Relaxed structures from a DFT study of Sn(NMe2)4 adsorbed on α-cristobalite SiO2(101) with 4.9 single silanols per nm²

They can include metastable forms and reference structures, such as a clean host or a free molecule. Learned potentials proposed many of the starting structures, and made any amorphous part.

A slab (C8H40N4O64Si32Sn), relaxed in r2SCAN+rVV10 with the first 40 atoms held:
149
Lattice="12.8567 0 0 -2.0524 12.6918 0 0 0 32" pbc="T T F"
H 7.08 2.814 5
H 3.353 5.987 5
H -0.375 9.16 5
H 8.755 12.333 5
H 1.73 0.184 5.474
H 10.859 3.357 5.474
H 7.132 6.53 5.474
H 3.405 9.703 5.474
O 5.86 1.102 6.332
O 2.133 4.275 6.332
O 11.262 7.448 6.332
O 7.535 10.621 6.332
Si 6.589 2.542 6.355
Si 2.862 5.715 6.355
Si -0.866 8.888 6.355
Si 8.264 12.061 6.355
Si 2.254 0.294 6.843
O 9.267 0.518 6.773
Si 11.383 3.467 6.843
O 5.539 3.691 6.773
Si 7.656 6.64 6.843
O 1.812 6.864 6.773
Si 3.929 9.813 6.843
O 10.941 10.037 6.773
O 0 2.816 6.898
O 9.129 5.989 6.898
O 5.402 9.162 6.898
O 1.675 12.335 6.898
Si 5.232 0.017 7.345
O 2.383 1.84 7.29
Si 1.505 3.19 7.345
O 11.512 5.013 7.29
Si 10.634 6.363 7.345
O 7.785 8.186 7.29
Si 6.907 9.536 7.345
O 4.058 11.358 7.29
O 7.806 2.577 7.414
O 4.078 5.75 7.414
O 0.351 8.923 7.414
O 9.48 12.096 7.414
Si 9.101 1.72 7.841
Si 5.374 4.89 7.844
O 10.408 2.67 7.868
O 6.68 5.844 7.865
Si 1.653 8.065 7.853
O 2.954 9.022 7.863
Si 10.781 11.242 7.862
O -0.771 12.192 7.863
O 5.261 0.674 8.812
O 1.558 3.808 8.833
O 10.674 6.956 8.845
O 6.908 10.176 8.831
O 8.859 1.127 9.321
O 5.15 4.288 9.321
O 1.48 7.497 9.355
O 10.6 10.73 9.39
O 1.791 11.668 10.218
Si 4.61 0.403 10.255
O 0.121 2.151 10.27
Si 0.92 3.561 10.29
Si 10.059 6.733 10.317
O 5.541 8.482 10.284
Si 6.286 9.915 10.296
O 9.223 5.352 10.363
O 3.576 1.585 10.618
O -0.089 4.782 10.606
O 9.07 7.972 10.626
O 5.257 11.095 10.693
Si 9.4 1.322 10.826
Si 5.695 4.474 10.83
Si 1.985 7.7 10.883
Si 11.086 10.926 10.928
O 10.862 0.659 10.977
O 7.158 3.809 10.976
O 3.455 7.074 11.102
O -0.295 10.313 11.14
O 9.55 2.874 11.236
O 5.844 6.035 11.207
O 2.084 9.266 11.267
O 5.784 0.419 11.361
Si 12.352 1.15 11.379
O 2.076 3.557 11.422
Si 8.67 4.226 11.383
O 11.227 6.738 11.432
Si 5.006 7.407 11.38
O 7.484 9.939 11.385
Si 1.263 10.649 11.368
O -1.688 12.473 11.4
O 8.387 0.566 11.835
Si 3.408 2.708 11.78
O 4.668 3.723 11.825
Si -0.289 5.888 11.776
O 0.945 6.93 11.843
Si 8.806 9.09 11.757
Si 5.044 12.27 11.791
O 10.055 10.11 11.878
O 12.385 1.97 12.774
O 1.48 11.353 12.827
O 8.788 4.792 12.896
O 5.2 7.987 12.883
H -0.433 4.171 13.135
H 3.142 1.046 13.228
O 3.293 1.998 13.234
O -0.441 5.135 13.201
H 6.111 8.119 13.172
O 8.465 8.369 13.184
H 2.381 11.338 13.177
H 8.872 7.509 13.34
O 4.774 11.702 13.275
H 7.014 1.776 13.603
H 11.811 1.77 13.566
H 8.72 4.094 13.597
H 8.214 12.139 13.564
H 6.419 3.417 13.832
H 7.259 10.675 13.779
H 5.441 12.013 13.962
C 6.869 2.561 14.342
C 7.736 11.502 14.31
N 8.158 2.965 14.926
H 8.504 11.07 14.963
H 6.144 2.212 15.09
H 10.984 3.886 15.072
N 6.704 12.24 15.051
H 0.354 1.019 15.202
N 11.266 1.795 15.238
H -0.192 3.363 15.188
H 7.553 4.93 15.318
C 11.653 3.176 15.562
H 9.914 12.518 15.581
C 12.275 0.857 15.747
Sn 9.294 1.436 15.718
H 5.757 10.48 15.678
C 7.957 4.075 15.869
C 6.15 11.401 16.122
H 8.902 4.374 16.322
H 11.66 3.373 16.643
H 5.322 11.911 16.616
H 7.253 3.835 16.675
H 12.488 0.992 16.815
H 6.893 11.122 16.881
H 6.925 1.729 17.493
N 9.015 1.618 17.724
H 11.023 1.375 18.285
C 7.673 1.498 18.255
H 7.454 0.489 18.64
C 10.021 1.213 18.682
H 9.939 0.156 18.983
H 7.525 2.203 19.086
H 9.932 1.817 19.596

A slab (C8H40N4O64Si32Sn), relaxed in r2SCAN+rVV10 with the first 40 atoms held:
149
Lattice="12.8567 0 0 -2.0524 12.6918 0 0 0 32" pbc="T T F"
H 7.08 2.814 5
H 3.353 5.987 5
H -0.375 9.16 5
H 8.755 12.333 5
H 1.73 0.184 5.474
H 10.859 3.357 5.474
H 7.132 6.53 5.474
H 3.405 9.703 5.474
O 5.86 1.102 6.332
O 2.133 4.275 6.332
O 11.262 7.448 6.332
O 7.535 10.621 6.332
Si 6.589 2.542 6.355
Si 2.862 5.715 6.355
Si -0.866 8.888 6.355
Si 8.264 12.061 6.355
Si 2.254 0.294 6.843
O 9.267 0.518 6.773
Si 11.383 3.467 6.843
O 5.539 3.691 6.773
Si 7.656 6.64 6.843
O 1.812 6.864 6.773
Si 3.929 9.813 6.843
O 10.941 10.037 6.773
O 0 2.816 6.898
O 9.129 5.989 6.898
O 5.402 9.162 6.898
O 1.675 12.335 6.898
Si 5.232 0.017 7.345
O 2.383 1.84 7.29
Si 1.505 3.19 7.345
O 11.512 5.013 7.29
Si 10.634 6.363 7.345
O 7.785 8.186 7.29
Si 6.907 9.536 7.345
O 4.058 11.358 7.29
O 7.806 2.577 7.414
O 4.078 5.75 7.414
O 0.351 8.923 7.414
O 9.48 12.096 7.414
Si 1.647 8.065 7.849
Si 9.103 1.717 7.86
O 10.408 2.672 7.865
Si 5.377 4.892 7.853
O 6.682 5.845 7.864
O 2.952 9.017 7.864
Si 10.784 11.24 7.851
O -0.775 12.199 7.863
O 5.25 0.692 8.801
O 1.534 3.83 8.825
O 10.677 6.99 8.826
O 6.909 10.161 8.839
O 1.414 7.484 9.337
O 8.909 1.161 9.37
O 5.179 4.327 9.356
O 10.626 10.672 9.356
Si 4.595 0.426 10.242
O 0.049 2.18 10.226
O 9.201 5.331 10.24
O 1.788 11.683 10.214
Si 0.852 3.586 10.259
Si 9.994 6.747 10.258
O 5.453 8.515 10.261
Si 6.266 9.917 10.305
O 3.548 1.611 10.583
O -0.158 4.799 10.593
O 8.983 7.965 10.561
O 5.272 11.135 10.677
Si 9.37 1.355 10.915
Si 5.638 4.534 10.895
Si 1.924 7.686 10.858
Si -1.763 10.898 10.892
O 3.384 7.036 11.042
O 7.113 3.925 11.141
O 10.851 0.761 11.156
O 2.062 9.25 11.233
O -0.286 10.315 11.174
O 5.774 0.485 11.333
O 9.481 2.923 11.306
O 5.752 6.088 11.308
O -1.672 12.467 11.267
Si 12.397 1.146 11.373
O 2.001 3.587 11.401
Si 8.656 4.306 11.378
O 11.141 6.762 11.399
Si 4.909 7.473 11.384
O 7.452 9.901 11.409
Si 1.277 10.655 11.368
Si 3.328 2.723 11.738
Si -0.385 5.913 11.748
Si 8.8 9.069 11.735
O 4.591 3.729 11.838
O 0.876 6.921 11.835
O 10.035 10.11 11.821
Si 4.99 12.276 11.798
O 8.342 0.562 11.882
O -0.226 1.848 12.832
O 8.851 5.026 12.838
O 5.069 8.168 12.819
O 1.571 11.345 12.817
H 8.565 7.351 13.13
H 2.516 11.388 13.063
H 0.685 1.809 13.156
O 2.999 1.984 13.155
H 9.763 5.054 13.159
O -0.703 5.174 13.167
O 8.692 8.306 13.167
O 4.482 11.668 13.195
H 3.339 1.087 13.263
H -0.415 4.258 13.252
H 5.468 7.669 13.623
H 2.806 7.7 13.917
H 4.939 11.086 13.9
H 1.688 9.052 14.071
H 7.224 9.672 14.27
H 7.226 11.437 14.32
H 5.425 5.121 14.557
C 2.115 8.191 14.601
H 3.925 6.038 14.748
H 1.296 7.493 14.819
C 7.003 10.532 14.9
H 7.546 6.128 15.026
N 5.703 7.13 15.094
C 4.923 5.888 15.158
N 5.587 10.536 15.274
C 7.052 6.904 15.621
H 7.652 7.812 15.552
H 5.485 12.605 15.591
N 2.78 8.585 15.832
H 7.679 10.522 15.766
Sn 4.77 8.765 15.996
H 1.596 10.328 16.148
C 5.263 11.68 16.133
H 4.823 5.502 16.181
H 4.198 11.683 16.374
H 7.04 6.566 16.667
C 1.938 9.422 16.67
H 1.042 8.864 16.973
H 5.83 11.689 17.072
H 2.468 9.723 17.576
H 6.882 9.851 17.868
N 5.063 8.806 18.004
H 3.423 7.551 18.381
C 6.358 9.169 18.541
H 7.013 8.299 18.709
C 4.374 7.837 18.834
H 4.963 6.921 19
H 6.244 9.681 19.506
H 4.159 8.267 19.822

A slab (C8H40N4O64Si32Sn), relaxed in r2SCAN+rVV10 with the first 40 atoms held:
149
Lattice="12.8567 0 0 -2.0524 12.6918 0 0 0 32" pbc="T T F"
H 7.08 2.814 5
H 3.353 5.987 5
H -0.375 9.16 5
H 8.755 12.333 5
H 1.73 0.184 5.474
H 10.859 3.357 5.474
H 7.132 6.53 5.474
H 3.405 9.703 5.474
O 5.86 1.102 6.332
O 2.133 4.275 6.332
O 11.262 7.448 6.332
O 7.535 10.621 6.332
Si 6.589 2.542 6.355
Si 2.862 5.715 6.355
Si -0.866 8.888 6.355
Si 8.264 12.061 6.355
Si 2.254 0.294 6.843
O 9.267 0.518 6.773
Si 11.383 3.467 6.843
O 5.539 3.691 6.773
Si 7.656 6.64 6.843
O 1.812 6.864 6.773
Si 3.929 9.813 6.843
O 10.941 10.037 6.773
O 0 2.816 6.898
O 9.129 5.989 6.898
O 5.402 9.162 6.898
O 1.675 12.335 6.898
Si 5.232 0.017 7.345
O 2.383 1.84 7.29
Si 1.505 3.19 7.345
O 11.512 5.013 7.29
Si 10.634 6.363 7.345
O 7.785 8.186 7.29
Si 6.907 9.536 7.345
O 4.058 11.358 7.29
O 7.806 2.577 7.414
O 4.078 5.75 7.414
O 0.351 8.923 7.414
O 9.48 12.096 7.414
Si 9.106 1.72 7.85
O 10.406 2.677 7.865
Si 5.376 4.889 7.86
O 6.68 5.844 7.865
Si 1.651 8.072 7.864
O 2.962 9.012 7.861
Si 10.776 11.236 7.851
O -0.778 12.192 7.864
O 5.302 0.668 8.808
O 1.525 3.815 8.834
O 10.652 6.985 8.833
O 6.919 10.169 8.829
O 10.532 10.655 9.336
O 8.92 1.146 9.351
O 5.173 4.332 9.367
O 1.459 7.576 9.394
O 1.761 11.643 10.12
Si 4.569 0.372 10.211
O 0.012 2.185 10.245
O 9.165 5.327 10.246
O 5.504 8.46 10.246
Si 0.855 3.57 10.278
Si 9.966 6.738 10.265
Si 6.252 9.899 10.264
O 3.544 1.593 10.475
O -0.115 4.817 10.618
O 8.952 7.951 10.592
O 5.201 11.076 10.614
Si 9.366 1.348 10.892
Si 5.593 4.493 10.925
Si 1.884 7.821 10.944
Si 11.052 10.86 10.857
O -0.334 10.257 11.032
O 10.834 0.757 11.182
O 7.086 3.935 11.183
O 3.352 7.195 11.211
O -1.709 12.43 11.229
O 5.728 0.423 11.35
O 9.448 2.91 11.295
Si 12.39 1.12 11.379
O 2 3.515 11.42
Si 8.636 4.3 11.392
O 5.656 6.051 11.358
O 11.111 6.745 11.407
Si 4.916 7.482 11.406
O 1.994 9.358 11.409
O 7.413 9.944 11.393
Si 1.172 10.785 11.403
Si 3.315 2.605 11.717
Si 8.74 9.08 11.735
Si 4.975 12.243 11.713
O 8.312 0.529 11.81
O 4.569 3.635 11.843
Si -0.388 5.934 11.757
O 10.01 10.072 11.829
O 0.832 6.986 11.863
O 1.315 11.664 12.704
O 5.199 8.221 12.848
H 3.16 0.729 12.931
O -0.196 1.774 12.851
O 8.882 4.996 12.852
O 3.026 1.712 13.042
H 0.724 1.707 13.148
H 6.128 8.207 13.125
H 9.797 4.972 13.163
O -0.711 5.197 13.178
O 8.388 8.344 13.153
H 4.907 10.567 13.153
O 4.71 11.515 13.165
H -0.349 4.312 13.301
H 8.715 7.444 13.264
H 6.238 1.814 13.556
H 2.126 11.256 13.96
H 6.991 10.498 14.145
H 7.779 1.206 14.199
H 1.583 9.031 14.204
H 3.348 9.164 14.234
C 6.867 1.743 14.454
H 7.152 2.765 14.731
C 2.435 9.402 14.78
H 6.959 12.152 14.77
N 2.306 10.865 14.953
H 4.286 1.998 15.15
H 0.212 10.817 15.067
C 6.948 11.102 15.061
H 5.697 8.709 15.462
N 6.189 1.122 15.579
H 7.868 10.899 15.623
C 1.045 11.213 15.649
H 2.455 8.9 15.748
H 0.952 12.297 15.696
N 5.807 10.801 15.905
Sn 4.07 11.83 15.866
C 5 1.871 15.973
H 5.306 2.871 16.308
C 5.771 9.408 16.309
H 1.03 10.809 16.659
H 4.496 1.379 16.808
H 6.689 9.159 16.858
H 4.929 9.215 16.976
H 2.58 9.809 17.75
N 3.369 11.768 17.789
H 6.39 0.893 18.227
C 3.041 10.517 18.442
C 4.073 12.645 18.713
H 3.916 10.019 18.891
H 4.997 12.195 19.11
H 2.323 10.692 19.256
H 5.479 0.184 19.57
